Relaxed surfaces of CsAg2Te2 (Pnma)

Miller indices refer to the conventional cell with roughly a = 11.3 Å, b = 4.7 Å, c = 12.4 Å. A slab's termination, or an adsorbate's site, needn't be the most stable one. Unless it was free, the lattice is the bulk crystal's, which may come from another functional.

A (302) slab (24 Ag, 12 Cs and 24 Te atoms), relaxed in r2SCAN with the first 20 atoms held:
60
Lattice="4.7769 0 0 0 43.0106 0 0 0 24.651" pbc="T T F"
Te 1.194 22.759 11.319
Ag 3.583 1.533 11.728
Te 3.583 4.415 11.655
Ag 1.194 14.889 11.904
Ag 1.194 25.62 11.916
Cs 1.194 19.117 12.013
Te 3.583 36.019 12.038
Ag 1.194 37.513 11.964
Cs 3.583 40.685 12.119
Te 1.194 31.936 12.244
Te 3.583 16.229 12.407
Cs 1.194 7.48 12.532
Te 1.194 12.145 12.613
Cs 3.583 29.048 12.638
Ag 3.583 10.651 12.687
Ag 3.583 22.545 12.735
Ag 3.583 33.276 12.747
Ag 1.194 3.621 12.923
Te 1.194 0.739 12.996
Te 3.583 25.405 13.332
Te 1.194 6.28 7.966
Te 3.583 19.926 8.669
Te 3.583 31.45 8.721
Cs 1.194 2.776 8.897
Cs 3.583 24.445 8.899
Ag 1.194 8.635 9.185
Ag 1.194 21.023 9.173
Ag 3.583 28.744 9.19
Te 3.583 0.013 9.274
Te 1.194 15.971 9.256
Cs 1.194 34.503 9.304
Te 1.194 38.93 9.261
Ag 1.194 41.678 9.255
Ag 3.583 6.257 9.383
Cs 3.583 13.042 9.455
Ag 3.583 17.305 9.633
Te 1.194 27.389 9.7
Ag 1.194 30.447 9.713
Ag 3.583 37.883 10.038
Te 3.583 9.393 10.176
Te 1.194 38.771 14.475
Ag 1.194 10.282 14.613
Ag 3.583 17.718 14.938
Te 3.583 20.775 14.951
Ag 1.194 30.86 15.019
Cs 1.194 35.123 15.196
Cs 3.583 13.661 15.347
Ag 1.194 41.907 15.268
Te 1.194 5.141 15.377
Ag 3.583 6.486 15.396
Te 3.583 9.234 15.39
Te 3.583 32.193 15.395
Ag 1.194 19.42 15.461
Ag 3.583 27.141 15.478
Ag 3.583 39.53 15.466
Cs 3.583 2.378 15.754
Cs 1.194 23.719 15.752
Te 1.194 16.714 15.93
Te 1.194 28.238 15.982
Te 3.583 41.884 16.685

A (302) slab with CO2H added as an adsorbate (48 Ag, 1 C, 24 Cs, 1 H, 2 O and 48 Te atoms), relaxed in r2SCAN with the first 60 atoms held:
124
Lattice="9.5538 0 0 0 43.0106 0 0 0 24.651" pbc="T T F"
Te 1.194 6.28 6.716
Te 5.971 6.28 6.716
Te 3.583 19.926 7.419
Te 8.36 19.926 7.419
Te 3.583 31.45 7.471
Te 8.36 31.45 7.471
Cs 1.194 2.776 7.647
Cs 5.971 2.776 7.647
Cs 3.583 24.445 7.649
Cs 8.36 24.445 7.649
Ag 1.194 8.635 7.935
Ag 5.971 8.635 7.935
Ag 1.194 21.023 7.923
Ag 5.971 21.023 7.923
Ag 3.583 28.744 7.94
Ag 8.36 28.744 7.94
Te 3.583 0.013 8.024
Te 8.36 0.013 8.024
Te 1.194 15.971 8.006
Te 5.971 15.971 8.006
Te 1.194 38.93 8.011
Te 5.971 38.93 8.011
Ag 1.194 41.678 8.005
Ag 5.971 41.678 8.005
Ag 3.583 6.257 8.133
Ag 8.36 6.257 8.133
Cs 1.194 34.503 8.054
Cs 5.971 34.503 8.054
Cs 3.583 13.042 8.205
Cs 8.36 13.042 8.205
Ag 3.583 17.305 8.383
Ag 8.36 17.305 8.383
Te 1.194 27.389 8.45
Te 5.971 27.389 8.45
Ag 1.194 30.447 8.463
Ag 5.971 30.447 8.463
Ag 3.583 37.883 8.788
Ag 8.36 37.883 8.788
Te 3.583 9.393 8.926
Te 8.36 9.393 8.926
Te 1.194 22.759 10.069
Te 5.971 22.759 10.069
Te 3.583 4.415 10.405
Te 8.36 4.415 10.405
Ag 3.583 1.533 10.478
Ag 8.36 1.533 10.478
Ag 1.194 14.889 10.654
Ag 5.971 14.889 10.654
Ag 1.194 25.62 10.666
Ag 5.971 25.62 10.666
Ag 1.194 37.513 10.714
Ag 5.971 37.513 10.714
Cs 1.194 19.117 10.763
Cs 5.971 19.117 10.763
Te 3.583 36.019 10.788
Te 8.36 36.019 10.788
Cs 3.583 40.685 10.869
Cs 8.36 40.685 10.869
Te 1.194 31.936 10.994
Te 5.971 31.936 10.994
Ag 3.583 33.251 10.913
Cs 1.194 7.392 11.231
Cs 5.971 7.392 11.231
Te 1.194 12.184 11.153
Te 5.971 12.184 11.153
Te 3.583 16.212 11.242
Te 8.36 16.212 11.241
Cs 3.581 29.017 11.372
Cs 8.359 29.043 11.376
Ag 3.583 10.639 11.488
Ag 8.359 10.639 11.488
Ag 3.583 22.481 11.563
Ag 8.36 22.481 11.563
Ag 8.36 33.271 11.578
Ag 1.195 3.747 11.846
Ag 5.971 3.747 11.845
Te 1.194 0.879 11.932
Te 5.971 0.878 11.932
Te 8.359 25.342 12.147
Te 3.582 25.345 12.156
Ag 1.194 10.326 13.204
Ag 5.971 10.326 13.204
Te 1.186 38.775 13.231
Te 5.979 38.776 13.231
Ag 3.582 17.678 13.75
Ag 8.359 17.677 13.75
Te 3.583 20.725 13.762
Te 8.36 20.726 13.762
Ag 1.092 30.791 13.794
Ag 6.063 30.791 13.791
Cs 3.583 13.6 14.05
Cs 8.359 13.6 14.05
Te 8.359 9.35 14.126
Te 3.583 9.351 14.126
Te 3.576 32.096 14.116
Cs 1.326 35.128 14.08
Cs 5.831 35.129 14.086
Ag 1.187 41.948 14.081
Ag 5.977 41.945 14.08
Ag 3.582 6.602 14.207
Ag 8.359 6.6 14.207
Ag 1.194 19.364 14.235
Ag 5.971 19.365 14.235
Ag 3.579 27.132 14.247
Ag 8.356 27.121 14.247
Te 8.354 32.255 14.194
Ag 3.582 39.551 14.201
Ag 8.359 39.584 14.209
Te 1.195 5.263 14.253
Te 5.97 5.263 14.253
Cs 8.359 2.469 14.645
Cs 1.192 23.676 14.571
Cs 5.973 23.675 14.57
Cs 3.582 2.461 14.65
Te 1.194 16.659 14.724
Te 5.971 16.659 14.724
Te 1.188 28.213 14.803
Te 5.97 28.213 14.801
Te 3.582 41.899 15.452
Te 8.358 41.919 15.476
C 3.584 32.862 16.161
O 3.596 34.054 16.367
H 3.563 31.09 16.815
O 3.573 31.99 17.172

A (302) slab with CO2H added as an adsorbate (48 Ag, 1 C, 24 Cs, 1 H, 2 O and 48 Te atoms), relaxed in r2SCAN with the first 60 atoms held:
124
Lattice="9.5538 0 0 0 43.0106 0 0 0 24.651" pbc="T T F"
Te 1.194 6.28 6.716
Te 5.971 6.28 6.716
Te 3.583 19.926 7.419
Te 8.36 19.926 7.419
Te 3.583 31.45 7.471
Te 8.36 31.45 7.471
Cs 1.194 2.776 7.647
Cs 5.971 2.776 7.647
Cs 3.583 24.445 7.649
Cs 8.36 24.445 7.649
Ag 1.194 8.635 7.935
Ag 5.971 8.635 7.935
Ag 1.194 21.023 7.923
Ag 5.971 21.023 7.923
Ag 3.583 28.744 7.94
Ag 8.36 28.744 7.94
Te 3.583 0.013 8.024
Te 8.36 0.013 8.024
Te 1.194 15.971 8.006
Te 5.971 15.971 8.006
Te 1.194 38.93 8.011
Te 5.971 38.93 8.011
Ag 1.194 41.678 8.005
Ag 5.971 41.678 8.005
Ag 3.583 6.257 8.133
Ag 8.36 6.257 8.133
Cs 1.194 34.503 8.054
Cs 5.971 34.503 8.054
Cs 3.583 13.042 8.205
Cs 8.36 13.042 8.205
Ag 3.583 17.305 8.383
Ag 8.36 17.305 8.383
Te 1.194 27.389 8.45
Te 5.971 27.389 8.45
Ag 1.194 30.447 8.463
Ag 5.971 30.447 8.463
Ag 3.583 37.883 8.788
Ag 8.36 37.883 8.788
Te 3.583 9.393 8.926
Te 8.36 9.393 8.926
Te 1.194 22.759 10.069
Te 5.971 22.759 10.069
Te 3.583 4.415 10.405
Te 8.36 4.415 10.405
Ag 3.583 1.533 10.478
Ag 8.36 1.533 10.478
Ag 1.194 14.889 10.654
Ag 5.971 14.889 10.654
Ag 1.194 25.62 10.666
Ag 5.971 25.62 10.666
Ag 1.194 37.513 10.714
Ag 5.971 37.513 10.714
Cs 1.194 19.117 10.763
Cs 5.971 19.117 10.763
Te 3.583 36.019 10.788
Te 8.36 36.019 10.788
Cs 3.583 40.685 10.869
Cs 8.36 40.685 10.869
Te 1.194 31.936 10.994
Te 5.971 31.936 10.994
Cs 1.194 7.339 11.216
Cs 5.971 7.335 11.231
Te 1.194 12.175 11.202
Te 5.971 12.175 11.2
Te 3.583 16.207 11.245
Te 8.36 16.207 11.245
Cs 3.583 29.057 11.388
Cs 8.359 29.057 11.388
Ag 3.583 10.615 11.495
Ag 8.359 10.615 11.495
Ag 3.58 33.251 11.537
Ag 8.362 33.251 11.537
Ag 3.583 22.483 11.563
Ag 8.36 22.483 11.563
Ag 1.194 3.645 11.826
Ag 5.971 3.676 11.829
Te 1.194 0.791 11.925
Te 5.971 0.809 11.907
Te 3.583 25.35 12.159
Te 8.359 25.35 12.159
Ag 1.194 10.244 13.199
Ag 5.971 10.248 13.198
Te 5.971 38.898 13.2
Te 1.194 39.004 13.331
Ag 5.971 41.78 13.729
Ag 3.583 17.668 13.753
Ag 8.36 17.668 13.753
Te 3.583 20.719 13.759
Te 8.36 20.719 13.759
Ag 1.194 30.898 13.772
Ag 5.971 30.905 13.771
Ag 1.194 41.799 13.841
Cs 5.971 35.23 13.936
Cs 1.194 35.265 13.925
Ag 3.593 6.437 14.148
Ag 8.349 6.437 14.148
Te 3.584 9.204 14.071
Te 8.359 9.204 14.071
Cs 3.583 13.589 14.059
Cs 8.36 13.589 14.059
Te 1.194 5.112 14.214
Ag 1.194 19.358 14.235
Ag 5.971 19.358 14.235
Ag 3.584 27.156 14.236
Ag 8.358 27.156 14.236
Te 3.579 32.236 14.175
Te 8.364 32.236 14.175
Te 5.971 5.078 14.257
Ag 3.58 39.878 14.375
Ag 8.362 39.878 14.375
Cs 1.194 23.667 14.568
Cs 5.971 23.666 14.568
Te 1.194 16.653 14.731
Te 5.971 16.653 14.731
Te 1.194 28.278 14.723
Te 5.971 28.284 14.721
Cs 3.529 2.128 14.875
Cs 8.413 2.128 14.875
O 1.194 41.837 16.121
O 1.194 1.069 16.288
Te 4.581 41.573 16.271
Te 7.361 41.573 16.271
C 1.194 42.924 16.762
H 1.194 42.818 17.866

A (302) slab with CO2H added as an adsorbate (48 Ag, 1 C, 24 Cs, 1 H, 2 O and 48 Te atoms), relaxed in r2SCAN with the first 60 atoms held:
124
Lattice="9.5538 0 0 0 43.0106 0 0 0 24.651" pbc="T T F"
Te 1.194 6.28 6.716
Te 5.971 6.28 6.716
Te 3.583 19.926 7.419
Te 8.36 19.926 7.419
Te 3.583 31.45 7.471
Te 8.36 31.45 7.471
Cs 1.194 2.776 7.647
Cs 5.971 2.776 7.647
Cs 3.583 24.445 7.649
Cs 8.36 24.445 7.649
Ag 1.194 8.635 7.935
Ag 5.971 8.635 7.935
Ag 1.194 21.023 7.923
Ag 5.971 21.023 7.923
Ag 3.583 28.744 7.94
Ag 8.36 28.744 7.94
Te 3.583 0.013 8.024
Te 8.36 0.013 8.024
Te 1.194 15.971 8.006
Te 5.971 15.971 8.006
Te 1.194 38.93 8.011
Te 5.971 38.93 8.011
Ag 1.194 41.678 8.005
Ag 5.971 41.678 8.005
Ag 3.583 6.257 8.133
Ag 8.36 6.257 8.133
Cs 1.194 34.503 8.054
Cs 5.971 34.503 8.054
Cs 3.583 13.042 8.205
Cs 8.36 13.042 8.205
Ag 3.583 17.305 8.383
Ag 8.36 17.305 8.383
Te 1.194 27.389 8.45
Te 5.971 27.389 8.45
Ag 1.194 30.447 8.463
Ag 5.971 30.447 8.463
Ag 3.583 37.883 8.788
Ag 8.36 37.883 8.788
Te 3.583 9.393 8.926
Te 8.36 9.393 8.926
Te 1.194 22.759 10.069
Te 5.971 22.759 10.069
Te 3.583 4.415 10.405
Te 8.36 4.415 10.405
Ag 3.583 1.533 10.478
Ag 8.36 1.533 10.478
Ag 1.194 14.889 10.654
Ag 5.971 14.889 10.654
Ag 1.194 25.62 10.666
Ag 5.971 25.62 10.666
Ag 1.194 37.513 10.714
Ag 5.971 37.513 10.714
Cs 1.194 19.117 10.763
Cs 5.971 19.117 10.763
Te 3.583 36.019 10.788
Te 8.36 36.019 10.788
Cs 3.583 40.685 10.869
Cs 8.36 40.685 10.869
Te 1.194 31.936 10.994
Te 5.971 31.936 10.994
Ag 3.558 33.245 10.779
Ag 8.381 33.244 10.779
Cs 1.194 7.387 11.231
Cs 5.971 7.387 11.232
Te 1.195 12.18 11.153
Te 5.972 12.179 11.152
Te 3.583 16.197 11.24
Te 8.359 16.198 11.239
Cs 3.562 28.96 11.336
Cs 8.316 28.965 11.432
Ag 3.583 10.635 11.487
Ag 8.36 10.635 11.487
Ag 8.366 22.449 11.561
Ag 3.584 22.501 11.557
Ag 1.194 3.742 11.844
Ag 5.97 3.744 11.845
Te 1.194 0.871 11.929
Te 5.971 0.873 11.927
Te 8.364 25.293 12.133
Te 3.603 25.367 12.192
Ag 1.195 10.316 13.2
Ag 5.972 10.317 13.201
Te 1.218 38.728 13.247
Te 5.995 38.717 13.247
Ag 1.081 30.691 13.547
Te 8.38 20.643 13.722
Te 3.575 20.659 13.71
Te 5.82 31.115 13.7
Ag 3.587 17.617 13.761
Ag 8.367 17.62 13.756
Cs 1.105 34.932 13.838
Cs 5.804 34.986 14.044
Te 3.583 9.338 14.122
Te 8.36 9.338 14.123
Cs 3.589 13.569 14.059
Cs 8.36 13.571 14.059
Ag 1.195 41.915 14.062
Ag 5.972 41.942 14.073
Ag 3.583 6.589 14.205
Ag 8.36 6.589 14.205
Ag 1.208 19.295 14.228
Ag 5.971 19.313 14.224
Ag 3.61 39.53 14.197
Ag 8.384 39.531 14.194
Te 1.195 5.25 14.254
Te 5.971 5.251 14.255
Ag 8.565 26.884 14.422
Cs 5.996 23.454 14.533
Ag 3.921 27.033 14.456
Cs 3.581 2.448 14.649
Cs 8.36 2.448 14.648
Cs 1.213 23.612 14.585
Te 1.422 28.143 14.583
Te 1.199 16.6 14.746
Te 5.977 16.614 14.743
Te 8.245 31.728 14.842
O 1.854 32.377 15.082
O 3.521 33.846 15.307
Te 3.583 41.879 15.443
Te 8.361 41.879 15.443
C 2.985 32.732 15.51
Ag 7.523 29.25 15.575
Te 6.232 26.944 15.875
H 3.542 31.996 16.126

A (302) slab (48 Ag, 24 Cs and 48 Te atoms), relaxed in r2SCAN with the first 60 atoms held:
120
Lattice="9.5538 0 0 0 43.0106 0 0 0 24.651" pbc="T T F"
Te 1.194 6.28 6.716
Te 5.971 6.28 6.716
Te 3.583 19.926 7.419
Te 8.36 19.926 7.419
Te 3.583 31.45 7.471
Te 8.36 31.45 7.471
Cs 1.194 2.776 7.647
Cs 5.971 2.776 7.647
Cs 3.583 24.445 7.649
Cs 8.36 24.445 7.649
Ag 1.194 8.635 7.935
Ag 5.971 8.635 7.935
Ag 1.194 21.023 7.923
Ag 5.971 21.023 7.923
Ag 3.583 28.744 7.94
Ag 8.36 28.744 7.94
Te 3.583 0.013 8.024
Te 8.36 0.013 8.024
Te 1.194 15.971 8.006
Te 5.971 15.971 8.006
Te 1.194 38.93 8.011
Te 5.971 38.93 8.011
Ag 1.194 41.678 8.005
Ag 5.971 41.678 8.005
Ag 3.583 6.257 8.133
Ag 8.36 6.257 8.133
Cs 1.194 34.503 8.054
Cs 5.971 34.503 8.054
Cs 3.583 13.042 8.205
Cs 8.36 13.042 8.205
Ag 3.583 17.305 8.383
Ag 8.36 17.305 8.383
Te 1.194 27.389 8.45
Te 5.971 27.389 8.45
Ag 1.194 30.447 8.463
Ag 5.971 30.447 8.463
Ag 3.583 37.883 8.788
Ag 8.36 37.883 8.788
Te 3.583 9.393 8.926
Te 8.36 9.393 8.926
Te 1.194 22.759 10.069
Te 5.971 22.759 10.069
Te 3.583 4.415 10.405
Te 8.36 4.415 10.405
Ag 3.583 1.533 10.478
Ag 8.36 1.533 10.478
Ag 1.194 14.889 10.654
Ag 5.971 14.889 10.654
Ag 1.194 25.62 10.666
Ag 5.971 25.62 10.666
Ag 1.194 37.513 10.714
Ag 5.971 37.513 10.714
Cs 1.194 19.117 10.763
Cs 5.971 19.117 10.763
Te 3.583 36.019 10.788
Te 8.36 36.019 10.788
Cs 3.583 40.685 10.869
Cs 8.36 40.685 10.869
Te 1.194 31.936 10.994
Te 5.971 31.936 10.994
Cs 5.971 7.349 11.238
Te 1.194 12.176 11.19
Te 5.971 12.176 11.19
Te 3.583 16.208 11.244
Te 8.36 16.208 11.244
Cs 1.194 7.353 11.254
Cs 3.583 29.057 11.387
Cs 8.36 29.056 11.388
Ag 3.583 10.619 11.497
Ag 8.36 10.619 11.497
Ag 3.582 33.248 11.529
Ag 8.361 33.248 11.542
Ag 3.583 22.484 11.563
Ag 8.36 22.484 11.564
Ag 5.971 3.706 11.825
Te 5.972 0.82 11.885
Ag 1.194 3.781 11.862
Te 1.195 0.87 11.987
Te 8.36 25.35 12.158
Te 3.583 25.351 12.159
Ag 1.194 10.268 13.208
Ag 5.971 10.265 13.204
Te 5.971 38.92 13.217
Te 1.194 38.965 13.482
Ag 1.194 41.661 13.511
Ag 5.97 41.789 13.72
Ag 3.583 17.671 13.752
Ag 8.36 17.671 13.752
Te 3.583 20.722 13.76
Te 8.36 20.722 13.76
Ag 1.19 30.9 13.773
Ag 5.98 30.898 13.771
Cs 1.198 35.223 13.911
Cs 5.969 35.246 13.935
Te 3.583 9.241 14.095
Te 8.359 9.241 14.095
Cs 3.583 13.591 14.057
Cs 8.359 13.591 14.057
Ag 3.58 6.474 14.201
Ag 8.364 6.474 14.202
Ag 1.194 19.361 14.236
Ag 5.971 19.361 14.236
Ag 3.584 27.156 14.236
Ag 8.361 27.154 14.236
Te 3.586 32.225 14.166
Te 8.361 32.24 14.185
Te 1.195 5.12 14.329
Te 5.972 5.119 14.258
Ag 3.603 40.003 14.396
Ag 8.336 40.004 14.394
Cs 1.195 23.67 14.568
Cs 5.971 23.67 14.568
Cs 3.624 2.198 14.71
Cs 8.32 2.199 14.709
Te 1.194 16.656 14.73
Te 5.971 16.656 14.73
Te 1.195 28.278 14.725
Te 5.973 28.278 14.724
Te 4.561 41.743 16.269
Te 7.376 41.744 16.266
